Relaxed structures from a DFT study of AlH(CH3) adsorbed on Al/Ir-terminated IrAl(110)

They can include metastable forms and reference structures, such as a clean host or a free molecule. Learned potentials proposed many of the starting structures, and made any amorphous part.

A slab (Al33CH4Ir32), relaxed in rev-vdW-DF2 with the first 32 atoms held:
70
Lattice="10.4141 0 0 -3.4714 9.8185 0 0 0 25" pbc="T T F"
Ir 0.868 1.227 6
Al 3.471 1.227 6
Ir 6.075 1.227 6
Al 8.678 1.227 6
Al 0 3.682 6
Ir 2.603 3.682 6
Al 5.207 3.682 6
Ir 7.81 3.682 6
Ir -0.868 6.136 6
Al 1.736 6.136 6
Ir 4.339 6.136 6
Al 6.943 6.136 6
Al -1.736 8.591 6
Ir 0.868 8.591 6
Al 3.471 8.591 6
Ir 6.075 8.591 6
Al 0 0 8.126
Ir 2.603 0 8.126
Al 5.207 0 8.126
Ir 7.81 0 8.126
Ir -0.868 2.455 8.126
Al 1.736 2.455 8.126
Ir 4.339 2.455 8.126
Al 6.943 2.455 8.126
Al -1.736 4.909 8.126
Ir 0.868 4.909 8.126
Al 3.471 4.909 8.126
Ir 6.075 4.909 8.126
Ir -2.603 7.364 8.126
Al 0 7.364 8.126
Ir 2.603 7.364 8.126
Al 5.207 7.364 8.126
Ir 0.861 1.231 10.193
Ir 6.08 1.216 10.218
Ir 2.598 3.687 10.193
Ir 7.813 3.679 10.2
Ir -0.864 6.135 10.2
Ir 4.332 6.139 10.197
Ir 0.88 8.59 10.217
Ir 6.071 8.597 10.197
Al 3.471 1.227 10.275
Al 8.68 1.234 10.257
Al -0.001 3.682 10.281
Al 5.21 3.683 10.26
Al 1.73 6.132 10.257
Al 6.944 6.135 10.273
Al -1.736 8.588 10.26
Al 3.47 8.592 10.312
Ir 9.534 2.433 12.275
Ir 4.332 2.493 12.261
Ir 0.884 4.927 12.275
Ir 6.082 4.89 12.272
Ir 2.613 7.346 12.333
Ir -2.583 7.363 12.272
Ir -0.906 9.812 12.261
Ir 4.36 9.815 12.334
Al 6.932 2.426 12.539
Al 1.729 2.459 12.483
Al -1.729 4.904 12.503
Al 5.244 7.337 12.459
Al 0.023 7.384 12.539
Al 3.486 4.934 12.556
Al 6.925 9.795 12.557
Al 5.114 0.066 12.669
Al 3.26 8.741 14.37
H 1.822 9.759 14.425
H 4.721 7.692 16.195
C 3.831 8.34 16.195
H 3.033 7.822 16.75
H 4.081 9.264 16.738

A slab (Al33CH4Ir32), relaxed in rev-vdW-DF2 with the first 32 atoms held:
70
Lattice="10.4141 0 0 -3.4714 9.8185 0 0 0 25" pbc="T T F"
Ir 0.868 1.227 6
Al 3.471 1.227 6
Ir 6.075 1.227 6
Al 8.678 1.227 6
Al 0 3.682 6
Ir 2.603 3.682 6
Al 5.207 3.682 6
Ir 7.81 3.682 6
Ir -0.868 6.136 6
Al 1.736 6.136 6
Ir 4.339 6.136 6
Al 6.943 6.136 6
Al -1.736 8.591 6
Ir 0.868 8.591 6
Al 3.471 8.591 6
Ir 6.075 8.591 6
Al 0 0 8.126
Ir 2.603 0 8.126
Al 5.207 0 8.126
Ir 7.81 0 8.126
Ir -0.868 2.455 8.126
Al 1.736 2.455 8.126
Ir 4.339 2.455 8.126
Al 6.943 2.455 8.126
Al -1.736 4.909 8.126
Ir 0.868 4.909 8.126
Al 3.471 4.909 8.126
Ir 6.075 4.909 8.126
Ir -2.603 7.364 8.126
Al 0 7.364 8.126
Ir 2.603 7.364 8.126
Al 5.207 7.364 8.126
Ir 0.861 1.231 10.193
Ir 6.081 1.216 10.217
Ir 2.598 3.687 10.193
Ir 7.813 3.679 10.2
Ir -0.864 6.135 10.2
Ir 4.332 6.139 10.197
Ir 0.881 8.59 10.217
Ir 6.071 8.597 10.197
Al 3.471 1.227 10.275
Al 8.68 1.234 10.257
Al -0.001 3.682 10.282
Al 5.21 3.683 10.26
Al 1.73 6.133 10.257
Al 6.945 6.135 10.273
Al -1.735 8.588 10.26
Al 3.47 8.592 10.313
Ir 9.534 2.432 12.275
Ir 4.333 2.493 12.261
Ir 0.885 4.928 12.275
Ir 6.083 4.891 12.272
Ir 2.614 7.346 12.334
Ir -2.583 7.362 12.272
Ir -0.906 9.812 12.261
Ir 4.359 9.815 12.334
Al 6.931 2.426 12.539
Al 1.729 2.46 12.483
Al -1.728 4.904 12.503
Al 5.244 7.337 12.458
Al 0.023 7.384 12.54
Al 3.487 4.934 12.556
Al 6.925 9.795 12.556
Al 5.114 0.066 12.673
Al 3.261 8.741 14.37
H 1.825 9.757 14.43
H 4.71 7.655 16.183
C 3.843 8.334 16.191
H 4.135 9.253 16.723
H 3.036 7.85 16.762

A slab (Al33CH4Ir32), relaxed in rev-vdW-DF2 with the first 32 atoms held:
70
Lattice="10.4141 0 0 -3.4714 9.8185 0 0 0 25" pbc="T T F"
Ir 0.868 1.227 6
Al 3.471 1.227 6
Ir 6.075 1.227 6
Al 8.678 1.227 6
Al 0 3.682 6
Ir 2.603 3.682 6
Al 5.207 3.682 6
Ir 7.81 3.682 6
Ir -0.868 6.136 6
Al 1.736 6.136 6
Ir 4.339 6.136 6
Al 6.943 6.136 6
Al -1.736 8.591 6
Ir 0.868 8.591 6
Al 3.471 8.591 6
Ir 6.075 8.591 6
Al 0 0 8.126
Ir 2.603 0 8.126
Al 5.207 0 8.126
Ir 7.81 0 8.126
Ir -0.868 2.455 8.126
Al 1.736 2.455 8.126
Ir 4.339 2.455 8.126
Al 6.943 2.455 8.126
Al -1.736 4.909 8.126
Ir 0.868 4.909 8.126
Al 3.471 4.909 8.126
Ir 6.075 4.909 8.126
Ir -2.603 7.364 8.126
Al 0 7.364 8.126
Ir 2.603 7.364 8.126
Al 5.207 7.364 8.126
Ir 0.859 1.234 10.19
Ir 6.12 1.199 10.239
Ir 2.599 3.686 10.197
Ir 7.811 3.678 10.197
Ir -0.871 6.139 10.199
Ir 4.317 6.15 10.204
Ir 0.885 8.573 10.21
Ir 6.04 8.618 10.225
Al 3.469 1.232 10.272
Al 8.678 1.238 10.307
Al 0 3.691 10.263
Al 5.206 3.686 10.263
Al 1.722 6.12 10.267
Al 6.943 6.136 10.273
Al -1.732 8.591 10.261
Al 3.477 8.598 10.327
Ir 2.574 0.002 12.27
Ir -0.849 2.503 12.28
Ir 4.326 2.498 12.271
Ir 0.851 4.911 12.281
Ir 6.067 4.897 12.273
Ir -2.609 7.388 12.271
Al 0.01 0.021 12.425
Al 5.12 0.06 12.398
Al 5.23 7.31 12.42
Ir 2.603 7.363 12.361
Ir 7.782 0.061 12.544
Al 1.746 2.465 12.532
Al 6.937 2.498 12.515
Al 3.461 4.925 12.548
Al 8.66 4.942 12.534
Al -0.007 7.374 12.544
Al 3.127 8.527 14.377
C 5.085 9.815 14.644
H 9.612 0.315 14.676
H 5.136 8.846 15.196
H 8.025 0.717 15.282
H 2.731 8.68 15.904

A slab (Al33CH4Ir32), relaxed in rev-vdW-DF2 with the first 32 atoms held:
70
Lattice="10.4141 0 0 -3.4714 9.8185 0 0 0 25" pbc="T T F"
Ir 0.868 1.227 6
Al 3.471 1.227 6
Ir 6.075 1.227 6
Al 8.678 1.227 6
Al 0 3.682 6
Ir 2.603 3.682 6
Al 5.207 3.682 6
Ir 7.81 3.682 6
Ir -0.868 6.136 6
Al 1.736 6.136 6
Ir 4.339 6.136 6
Al 6.943 6.136 6
Al -1.736 8.591 6
Ir 0.868 8.591 6
Al 3.471 8.591 6
Ir 6.075 8.591 6
Al 0 0 8.126
Ir 2.603 0 8.126
Al 5.207 0 8.126
Ir 7.81 0 8.126
Ir -0.868 2.455 8.126
Al 1.736 2.455 8.126
Ir 4.339 2.455 8.126
Al 6.943 2.455 8.126
Al -1.736 4.909 8.126
Ir 0.868 4.909 8.126
Al 3.471 4.909 8.126
Ir 6.075 4.909 8.126
Ir -2.603 7.364 8.126
Al 0 7.364 8.126
Ir 2.603 7.364 8.126
Al 5.207 7.364 8.126
Ir 0.863 1.231 10.197
Ir 6.074 1.226 10.198
Ir 2.559 3.711 10.23
Ir 7.815 3.679 10.197
Ir -0.825 6.104 10.231
Ir 4.325 6.153 10.208
Ir 0.887 8.584 10.209
Ir 6.073 8.591 10.198
Al 3.469 1.229 10.263
Al 8.673 1.22 10.267
Al -0.015 3.661 10.29
Al 5.206 3.679 10.275
Al 1.744 6.148 10.298
Al 6.945 6.134 10.263
Al -1.738 8.589 10.275
Al 3.483 8.608 10.27
Ir 2.6 0.022 12.273
Ir 7.81 0.001 12.286
Ir 4.331 2.429 12.273
Ir 9.516 2.414 12.283
Ir 6.096 4.914 12.273
Ir 7.786 7.35 12.273
Al 3.543 4.875 12.422
Al -0.06 7.421 12.421
Ir 2.597 7.357 12.362
Al 1.731 2.432 12.5
Al 6.917 2.453 12.53
Ir 0.842 4.88 12.483
Al 8.656 4.899 12.504
Al 5.196 7.358 12.547
Al 1.732 9.808 12.546
Al 6.948 9.795 12.53
H 0.66 4.547 14.075
Al 1.826 6.282 14.365
C 1.769 6.218 16.311
H 2.228 5.287 16.679
H 0.726 6.237 16.666
H 2.303 7.067 16.761

A slab (Al33CH4Ir32), relaxed in rev-vdW-DF2 with the first 32 atoms held:
70
Lattice="10.4141 0 0 -3.4714 9.8185 0 0 0 25" pbc="T T F"
Ir 0.868 1.227 6
Al 3.471 1.227 6
Ir 6.075 1.227 6
Al 8.678 1.227 6
Al 0 3.682 6
Ir 2.603 3.682 6
Al 5.207 3.682 6
Ir 7.81 3.682 6
Ir -0.868 6.136 6
Al 1.736 6.136 6
Ir 4.339 6.136 6
Al 6.943 6.136 6
Al -1.736 8.591 6
Ir 0.868 8.591 6
Al 3.471 8.591 6
Ir 6.075 8.591 6
Al 0 0 8.126
Ir 2.603 0 8.126
Al 5.207 0 8.126
Ir 7.81 0 8.126
Ir -0.868 2.455 8.126
Al 1.736 2.455 8.126
Ir 4.339 2.455 8.126
Al 6.943 2.455 8.126
Al -1.736 4.909 8.126
Ir 0.868 4.909 8.126
Al 3.471 4.909 8.126
Ir 6.075 4.909 8.126
Ir -2.603 7.364 8.126
Al 0 7.364 8.126
Ir 2.603 7.364 8.126
Al 5.207 7.364 8.126
Ir 0.873 1.224 10.197
Ir 6.03 1.257 10.231
Ir 2.646 3.65 10.231
Ir 7.797 3.698 10.209
Ir -0.869 6.136 10.198
Ir 4.359 6.129 10.209
Ir 0.863 8.595 10.197
Ir 6.075 8.59 10.198
Al 3.457 1.206 10.29
Al 8.677 1.224 10.275
Al 0.002 3.68 10.263
Al 5.215 3.693 10.298
Al 1.733 6.134 10.275
Al 6.955 6.153 10.27
Al -1.741 8.583 10.267
Al 3.469 8.592 10.263
Ir -0.846 2.459 12.273
Ir 0.846 4.894 12.273
Ir -2.603 7.365 12.286
Ir 2.601 7.385 12.273
Ir -0.897 9.777 12.283
Ir 4.333 9.792 12.273
Al 7.016 2.419 12.422
Ir 6.07 4.902 12.361
Al 3.414 4.966 12.422
Al 1.715 2.443 12.502
Ir 4.318 2.423 12.484
Al 8.669 4.903 12.547
Al 0.006 7.34 12.53
Al 5.204 7.353 12.547
Al 1.733 9.795 12.503
Al 6.918 9.816 12.53
H 4.093 2.12 14.076
Al 5.308 3.822 14.365
C 5.261 3.756 16.311
H 5.658 2.795 16.674
H 4.225 3.845 16.674
H 5.854 4.566 16.758

A slab (Al33CH4Ir32), relaxed in rev-vdW-DF2 with the first 32 atoms held:
70
Lattice="10.4141 0 0 -3.4714 9.8185 0 0 0 25" pbc="T T F"
Ir 0.868 1.227 6
Al 3.471 1.227 6
Ir 6.075 1.227 6
Al 8.678 1.227 6
Al 0 3.682 6
Ir 2.603 3.682 6
Al 5.207 3.682 6
Ir 7.81 3.682 6
Ir -0.868 6.136 6
Al 1.736 6.136 6
Ir 4.339 6.136 6
Al 6.943 6.136 6
Al -1.736 8.591 6
Ir 0.868 8.591 6
Al 3.471 8.591 6
Ir 6.075 8.591 6
Al 0 0 8.126
Ir 2.603 0 8.126
Al 5.207 0 8.126
Ir 7.81 0 8.126
Ir -0.868 2.455 8.126
Al 1.736 2.455 8.126
Ir 4.339 2.455 8.126
Al 6.943 2.455 8.126
Al -1.736 4.909 8.126
Ir 0.868 4.909 8.126
Al 3.471 4.909 8.126
Ir 6.075 4.909 8.126
Ir -2.603 7.364 8.126
Al 0 7.364 8.126
Ir 2.603 7.364 8.126
Al 5.207 7.364 8.126
Ir 0.873 1.224 10.197
Ir 6.03 1.257 10.231
Ir 2.646 3.65 10.23
Ir 7.797 3.698 10.209
Ir -0.869 6.136 10.198
Ir 4.359 6.129 10.208
Ir 0.863 8.595 10.197
Ir 6.075 8.589 10.198
Al 3.457 1.206 10.29
Al 8.677 1.224 10.275
Al 0.002 3.68 10.263
Al 5.215 3.693 10.298
Al 1.733 6.134 10.275
Al 6.955 6.153 10.27
Al -1.741 8.583 10.267
Al 3.469 8.593 10.263
Ir -0.846 2.459 12.273
Ir 0.847 4.894 12.273
Ir -2.603 7.364 12.286
Ir 2.601 7.385 12.273
Ir -0.897 9.777 12.283
Ir 4.334 9.792 12.273
Al 7.016 2.418 12.422
Ir 6.07 4.902 12.361
Al 3.415 4.966 12.421
Al 1.715 2.443 12.5
Ir 4.321 2.422 12.484
Al 8.67 4.903 12.546
Al 0.006 7.34 12.53
Al 5.205 7.352 12.547
Al 1.733 9.794 12.505
Al 6.919 9.815 12.53
H 4.071 2.136 14.076
Al 5.311 3.819 14.365
C 5.264 3.757 16.311
H 5.617 2.78 16.676
H 4.234 3.895 16.674
H 5.893 4.541 16.756
